Relaxed structures from a DFT study of CH3C(CH2)C(CH3)CH3 adsorbed on Ru(10-15)

They can include metastable forms and reference structures, such as a clean host or a free molecule. Learned potentials proposed many of the starting structures, and made any amorphous part.

A slab (C6H11Ru80), relaxed in rev-vdW-DF2 with the first 40 atoms held:
97
Lattice="12.5651 0 0 -1.1695 10.7792 0 0 0 25" pbc="T T F"
Ru 6.883 0.747 6
Ru 6.591 3.442 6
Ru 6.299 6.136 6
Ru 6.006 8.831 6
Ru 0.308 0.034 6.134
Ru 0.016 2.728 6.134
Ru -0.276 5.423 6.134
Ru -0.569 8.118 6.134
Ru 4.544 1.856 6.803
Ru 4.252 4.551 6.803
Ru 3.96 7.246 6.803
Ru 3.667 9.941 6.803
Ru 10.535 1.143 6.937
Ru 10.242 3.838 6.937
Ru 9.95 6.533 6.937
Ru 9.657 9.227 6.937
Ru 2.498 0.271 7.607
Ru 2.205 2.966 7.607
Ru 1.913 5.661 7.607
Ru 1.621 8.355 7.607
Ru 8.196 2.252 7.741
Ru 7.903 4.947 7.741
Ru 7.611 7.642 7.741
Ru 7.318 10.337 7.741
Ru 0.159 1.381 8.411
Ru -0.134 4.075 8.411
Ru -0.426 6.77 8.411
Ru -0.718 9.465 8.411
Ru 6.149 0.667 8.544
Ru 5.857 3.362 8.544
Ru 5.564 6.057 8.544
Ru 5.272 8.752 8.544
Ru 10.385 2.49 9.214
Ru 10.092 5.185 9.214
Ru 9.8 7.88 9.214
Ru 9.508 10.574 9.214
Ru 3.81 1.777 9.348
Ru 3.518 4.471 9.348
Ru 3.225 7.166 9.348
Ru 2.933 9.861 9.348
Ru 8.351 0.906 10.011
Ru 8.055 3.599 10.006
Ru 7.761 6.296 10.005
Ru 7.472 8.992 10.01
Ru 1.767 0.188 10.117
Ru 1.474 2.891 10.118
Ru 1.18 5.578 10.111
Ru 0.888 8.279 10.11
Ru 6.002 2.017 10.794
Ru 5.709 4.711 10.794
Ru 5.419 7.405 10.794
Ru 5.124 10.099 10.793
Ru 11.97 1.3 10.945
Ru 11.681 3.997 10.945
Ru 11.389 6.685 10.94
Ru 11.093 9.384 10.953
Ru 3.925 0.427 11.646
Ru 3.632 3.121 11.648
Ru 3.345 5.812 11.644
Ru 3.051 8.514 11.644
Ru 9.627 2.414 11.741
Ru 9.358 5.104 11.704
Ru 9.062 7.797 11.717
Ru 8.753 10.489 11.743
Ru 1.583 1.531 12.324
Ru 1.291 4.239 12.327
Ru 1.008 6.929 12.307
Ru 0.704 9.614 12.331
Ru 7.55 0.821 12.471
Ru 7.255 3.51 12.467
Ru 6.961 6.213 12.469
Ru 6.671 8.908 12.471
Ru 11.882 2.636 13.098
Ru 11.633 5.348 13.148
Ru 11.356 8.047 13.145
Ru 11.009 10.754 13.096
Ru 5.322 1.942 13.231
Ru 5.035 4.637 13.23
Ru 4.741 7.332 13.227
Ru 4.446 10.026 13.23
H 8.904 5.879 14.728
H 9.13 4.158 15.071
C 10.973 5.292 15.2
H 9.692 7.753 15.23
C 10.782 7.83 15.18
C 11.572 6.616 15.28
H 11.318 3.162 15.447
C 9.466 5.168 15.351
H 1.122 6.041 15.479
H 0.801 7.777 15.639
H 11.182 8.695 15.724
H 0.216 4.147 15.761
C 11.69 4.126 15.864
C 0.402 6.778 15.858
H 9.185 5.342 16.408
H 11.45 4.085 16.946
H 0.347 6.663 16.956

A slab (C6H11Ru80), relaxed in rev-vdW-DF2 with the first 40 atoms held:
97
Lattice="12.5651 0 0 -1.1695 10.7792 0 0 0 25" pbc="T T F"
Ru 6.883 0.747 6
Ru 6.591 3.442 6
Ru 6.299 6.136 6
Ru 6.006 8.831 6
Ru 0.308 0.034 6.134
Ru 0.016 2.728 6.134
Ru -0.276 5.423 6.134
Ru -0.569 8.118 6.134
Ru 4.544 1.856 6.803
Ru 4.252 4.551 6.803
Ru 3.96 7.246 6.803
Ru 3.667 9.941 6.803
Ru 10.535 1.143 6.937
Ru 10.242 3.838 6.937
Ru 9.95 6.533 6.937
Ru 9.657 9.227 6.937
Ru 2.498 0.271 7.607
Ru 2.205 2.966 7.607
Ru 1.913 5.661 7.607
Ru 1.621 8.355 7.607
Ru 8.196 2.252 7.741
Ru 7.903 4.947 7.741
Ru 7.611 7.642 7.741
Ru 7.318 10.337 7.741
Ru 0.159 1.381 8.411
Ru -0.134 4.075 8.411
Ru -0.426 6.77 8.411
Ru -0.718 9.465 8.411
Ru 6.149 0.667 8.544
Ru 5.857 3.362 8.544
Ru 5.564 6.057 8.544
Ru 5.272 8.752 8.544
Ru 10.385 2.49 9.214
Ru 10.092 5.185 9.214
Ru 9.8 7.88 9.214
Ru 9.508 10.574 9.214
Ru 3.81 1.777 9.348
Ru 3.518 4.471 9.348
Ru 3.225 7.166 9.348
Ru 2.933 9.861 9.348
Ru 8.347 0.908 10.008
Ru 8.056 3.602 10.01
Ru 7.765 6.294 10.012
Ru 7.471 8.989 10.008
Ru 1.761 0.195 10.116
Ru 1.473 2.886 10.12
Ru 1.182 5.582 10.119
Ru 0.892 8.278 10.115
Ru 6.001 2.016 10.794
Ru 5.711 4.712 10.795
Ru 5.419 7.406 10.794
Ru 5.125 10.1 10.794
Ru 11.974 1.306 10.945
Ru 11.379 6.685 10.945
Ru 11.095 9.373 10.943
Ru 11.676 3.993 10.961
Ru 3.925 0.427 11.649
Ru 3.632 3.123 11.647
Ru 3.343 5.817 11.643
Ru 3.05 8.51 11.646
Ru 9.624 2.405 11.72
Ru 9.334 5.101 11.738
Ru 9.037 7.8 11.732
Ru 8.742 10.489 11.707
Ru 1.604 1.541 12.315
Ru 1.293 4.238 12.325
Ru 0.988 6.929 12.325
Ru 0.73 9.618 12.308
Ru 7.543 0.822 12.47
Ru 7.255 3.514 12.472
Ru 6.963 6.212 12.473
Ru 6.669 8.904 12.472
Ru 11.903 2.651 13.144
Ru 11.618 5.378 13.088
Ru 11.322 8.044 13.122
Ru 11.017 10.728 13.139
Ru 5.32 1.942 13.231
Ru 5.027 4.636 13.231
Ru 4.736 7.331 13.231
Ru 4.446 10.027 13.231
H 9.684 0.077 14.858
H 11.863 3.392 14.877
C 10.804 9.423 14.982
H 9.554 1.82 15.08
C 11.604 1.114 15.153
H 9.75 9.218 15.191
C 11.336 10.755 15.244
H 1.886 0.976 15.341
H 11.479 8.605 15.323
C 10.116 0.929 15.401
H 0.774 9.995 15.479
C 12.093 2.471 15.58
C 1.357 0.105 15.754
H 0.596 2.532 15.809
H 11.508 2.829 16.446
H 9.939 0.78 16.484
H 1.358 0.19 16.857

A slab (C6H11Ru80), relaxed in rev-vdW-DF2 with the first 40 atoms held:
97
Lattice="12.5651 0 0 -1.1695 10.7792 0 0 0 25" pbc="T T F"
Ru 6.883 0.747 6
Ru 6.591 3.442 6
Ru 6.299 6.136 6
Ru 6.006 8.831 6
Ru 0.308 0.034 6.134
Ru 0.016 2.728 6.134
Ru -0.276 5.423 6.134
Ru -0.569 8.118 6.134
Ru 4.544 1.856 6.803
Ru 4.252 4.551 6.803
Ru 3.96 7.246 6.803
Ru 3.667 9.941 6.803
Ru 10.535 1.143 6.937
Ru 10.242 3.838 6.937
Ru 9.95 6.533 6.937
Ru 9.657 9.227 6.937
Ru 2.498 0.271 7.607
Ru 2.205 2.966 7.607
Ru 1.913 5.661 7.607
Ru 1.621 8.355 7.607
Ru 8.196 2.252 7.741
Ru 7.903 4.947 7.741
Ru 7.611 7.642 7.741
Ru 7.318 10.337 7.741
Ru 0.159 1.381 8.411
Ru -0.134 4.075 8.411
Ru -0.426 6.77 8.411
Ru -0.718 9.465 8.411
Ru 6.149 0.667 8.544
Ru 5.857 3.362 8.544
Ru 5.564 6.057 8.544
Ru 5.272 8.752 8.544
Ru 10.385 2.49 9.214
Ru 10.092 5.185 9.214
Ru 9.8 7.88 9.214
Ru 9.508 10.574 9.214
Ru 3.81 1.777 9.348
Ru 3.518 4.471 9.348
Ru 3.225 7.166 9.348
Ru 2.933 9.861 9.348
Ru 8.346 0.908 10.007
Ru 8.055 3.603 10.009
Ru 7.766 6.295 10.01
Ru 7.469 8.988 10.005
Ru 1.765 0.189 10.112
Ru 1.474 2.886 10.118
Ru 1.181 5.578 10.117
Ru 0.89 8.275 10.116
Ru 6.003 2.016 10.796
Ru 5.712 4.709 10.794
Ru 5.418 7.405 10.794
Ru 5.125 10.1 10.795
Ru 11.971 1.307 10.915
Ru 11.67 3.997 10.947
Ru 11.098 9.385 10.94
Ru 11.386 6.692 10.953
Ru 3.929 0.426 11.647
Ru 3.63 3.119 11.649
Ru 3.341 5.815 11.646
Ru 3.05 8.509 11.646
Ru 9.645 2.409 11.719
Ru 9.342 5.102 11.739
Ru 9.041 7.805 11.738
Ru 8.762 10.498 11.704
Ru 1.581 1.535 12.314
Ru 1.279 4.224 12.331
Ru 1.003 6.917 12.321
Ru 0.73 9.61 12.315
Ru 7.547 0.821 12.471
Ru 7.257 3.517 12.472
Ru 6.966 6.212 12.472
Ru 6.672 8.901 12.468
Ru 11.934 2.618 13.143
Ru 11.599 5.361 13.102
Ru 11.319 8.041 13.108
Ru 11.006 10.734 13.127
Ru 5.324 1.943 13.231
Ru 5.029 4.635 13.229
Ru 4.739 7.331 13.231
Ru 4.449 10.025 13.231
H 9.283 1.084 14.947
H 8.534 10.145 14.962
C 11.404 0.752 15.197
C 11.645 2.193 15.219
H -0.814 8.43 15.206
H 1.614 1.167 15.287
C 11.301 10.565 15.282
C 9.96 0.341 15.395
H 9.978 8.8 15.411
H 0.87 10.235 15.438
H 10.776 2.789 15.53
C 1.292 0.212 15.725
H 0.01 2.538 15.689
C 10.994 9.132 15.665
H 9.748 0.302 16.48
H 1.321 0.313 16.828
H 11.135 8.955 16.751

A slab (C6H11Ru80), relaxed in rev-vdW-DF2 with the first 40 atoms held:
97
Lattice="12.5651 0 0 -1.1695 10.7792 0 0 0 25" pbc="T T F"
Ru 6.883 0.747 6
Ru 6.591 3.442 6
Ru 6.299 6.136 6
Ru 6.006 8.831 6
Ru 0.308 0.034 6.134
Ru 0.016 2.728 6.134
Ru -0.276 5.423 6.134
Ru -0.569 8.118 6.134
Ru 4.544 1.856 6.803
Ru 4.252 4.551 6.803
Ru 3.96 7.246 6.803
Ru 3.667 9.941 6.803
Ru 10.535 1.143 6.937
Ru 10.242 3.838 6.937
Ru 9.95 6.533 6.937
Ru 9.657 9.227 6.937
Ru 2.498 0.271 7.607
Ru 2.205 2.966 7.607
Ru 1.913 5.661 7.607
Ru 1.621 8.355 7.607
Ru 8.196 2.252 7.741
Ru 7.903 4.947 7.741
Ru 7.611 7.642 7.741
Ru 7.318 10.337 7.741
Ru 0.159 1.381 8.411
Ru -0.134 4.075 8.411
Ru -0.426 6.77 8.411
Ru -0.718 9.465 8.411
Ru 6.149 0.667 8.544
Ru 5.857 3.362 8.544
Ru 5.564 6.057 8.544
Ru 5.272 8.752 8.544
Ru 10.385 2.49 9.214
Ru 10.092 5.185 9.214
Ru 9.8 7.88 9.214
Ru 9.508 10.574 9.214
Ru 3.81 1.777 9.348
Ru 3.518 4.471 9.348
Ru 3.225 7.166 9.348
Ru 2.933 9.861 9.348
Ru 8.35 0.905 10.01
Ru 8.056 3.602 10.006
Ru 7.765 6.296 10.011
Ru 7.471 8.989 10.008
Ru 1.765 0.191 10.118
Ru 1.471 2.884 10.116
Ru 1.183 5.582 10.116
Ru 0.888 8.278 10.12
Ru 6.002 2.015 10.792
Ru 5.712 4.71 10.794
Ru 5.418 7.406 10.794
Ru 5.125 10.1 10.795
Ru 11.983 1.282 10.937
Ru 11.679 4.002 10.95
Ru 11.38 6.686 10.946
Ru 11.089 9.379 10.954
Ru 3.926 0.423 11.649
Ru 3.636 3.123 11.647
Ru 3.345 5.821 11.642
Ru 3.045 8.512 11.647
Ru 9.629 2.404 11.714
Ru 9.335 5.1 11.734
Ru 9.041 7.794 11.731
Ru 8.748 10.492 11.717
Ru 1.593 1.536 12.316
Ru 1.322 4.24 12.313
Ru 0.992 6.923 12.324
Ru 0.699 9.62 12.332
Ru 7.547 0.818 12.47
Ru 7.257 3.517 12.468
Ru 6.961 6.209 12.472
Ru 6.669 8.906 12.472
Ru 11.898 2.674 13.133
Ru 11.623 5.348 13.121
Ru 11.318 8.024 13.09
Ru 5.323 1.942 13.228
Ru 5.029 4.636 13.23
Ru 4.735 7.331 13.231
Ru 4.444 10.026 13.231
Ru 11.007 10.763 13.16
H 10.471 9.84 14.695
H 9.212 1.689 14.867
C 11.223 2.516 15.145
H 9.27 3.433 15.14
C 11.875 3.813 15.059
C 12.04 1.3 15.184
H 11.214 4.672 15.303
H 10.266 0.008 15.391
H 1.48 2.184 15.373
C 9.739 2.479 15.423
H 0.323 3.943 15.445
C 10.19 10.76 15.413
H 1.423 0.432 15.597
C 0.874 1.366 15.784
H 10.544 10.293 16.348
H 9.568 2.315 16.503
H 0.8 1.508 16.88

A slab (C6H11Ru80), relaxed in rev-vdW-DF2 with the first 40 atoms held:
97
Lattice="12.5651 0 0 -1.1695 10.7792 0 0 0 25" pbc="T T F"
Ru 6.883 0.747 6
Ru 6.591 3.442 6
Ru 6.299 6.136 6
Ru 6.006 8.831 6
Ru 0.308 0.034 6.134
Ru 0.016 2.728 6.134
Ru -0.276 5.423 6.134
Ru -0.569 8.118 6.134
Ru 4.544 1.856 6.803
Ru 4.252 4.551 6.803
Ru 3.96 7.246 6.803
Ru 3.667 9.941 6.803
Ru 10.535 1.143 6.937
Ru 10.242 3.838 6.937
Ru 9.95 6.533 6.937
Ru 9.657 9.227 6.937
Ru 2.498 0.271 7.607
Ru 2.205 2.966 7.607
Ru 1.913 5.661 7.607
Ru 1.621 8.355 7.607
Ru 8.196 2.252 7.741
Ru 7.903 4.947 7.741
Ru 7.611 7.642 7.741
Ru 7.318 10.337 7.741
Ru 0.159 1.381 8.411
Ru -0.134 4.075 8.411
Ru -0.426 6.77 8.411
Ru -0.718 9.465 8.411
Ru 6.149 0.667 8.544
Ru 5.857 3.362 8.544
Ru 5.564 6.057 8.544
Ru 5.272 8.752 8.544
Ru 10.385 2.49 9.214
Ru 10.092 5.185 9.214
Ru 9.8 7.88 9.214
Ru 9.508 10.574 9.214
Ru 3.81 1.777 9.348
Ru 3.518 4.471 9.348
Ru 3.225 7.166 9.348
Ru 2.933 9.861 9.348
Ru 8.347 0.906 10.004
Ru 8.054 3.604 10.006
Ru 7.767 6.295 10.011
Ru 7.468 8.986 10.002
Ru 1.762 0.193 10.12
Ru 1.471 2.883 10.119
Ru 1.186 5.577 10.115
Ru 0.893 8.279 10.116
Ru 5.999 2.014 10.793
Ru 5.713 4.709 10.793
Ru 5.42 7.406 10.794
Ru 5.126 10.098 10.793
Ru 11.983 1.311 10.945
Ru 11.383 6.682 10.941
Ru 11.088 9.388 10.944
Ru 11.675 3.988 10.957
Ru 3.925 0.426 11.648
Ru 3.63 3.119 11.649
Ru 3.346 5.819 11.64
Ru 3.054 8.509 11.642
Ru 9.629 2.401 11.715
Ru 9.337 5.095 11.747
Ru 9.043 7.804 11.744
Ru 8.744 10.492 11.708
Ru 1.613 1.534 12.312
Ru 1.311 4.257 12.321
Ru 1.004 6.92 12.314
Ru 0.715 9.602 12.322
Ru 7.541 0.819 12.466
Ru 7.255 3.515 12.468
Ru 6.963 6.208 12.473
Ru 6.672 8.902 12.469
Ru 11.61 5.39 13.085
Ru 11.325 8.018 13.078
Ru 10.991 10.726 13.128
Ru 5.323 1.942 13.23
Ru 11.905 2.63 13.182
Ru 5.026 4.635 13.229
Ru 4.739 7.33 13.232
Ru 4.445 10.025 13.229
H 0.275 3.338 14.621
H 9.031 1.862 14.866
H 8.162 10.469 14.873
C 11.2 1.811 15.123
C 11.395 0.351 15.181
C -1.042 10.529 15.226
H 9.755 3.423 15.275
H 1.033 0.334 15.411
H 9.276 9.2 15.409
C 9.821 2.341 15.462
C -0.24 2.715 15.508
C 9.032 10.266 15.518
H -0.977 9.501 15.598
H 0.635 2.213 15.941
H 11.988 3.542 16.148
H 9.597 2.162 16.532
H 8.722 10.447 16.564
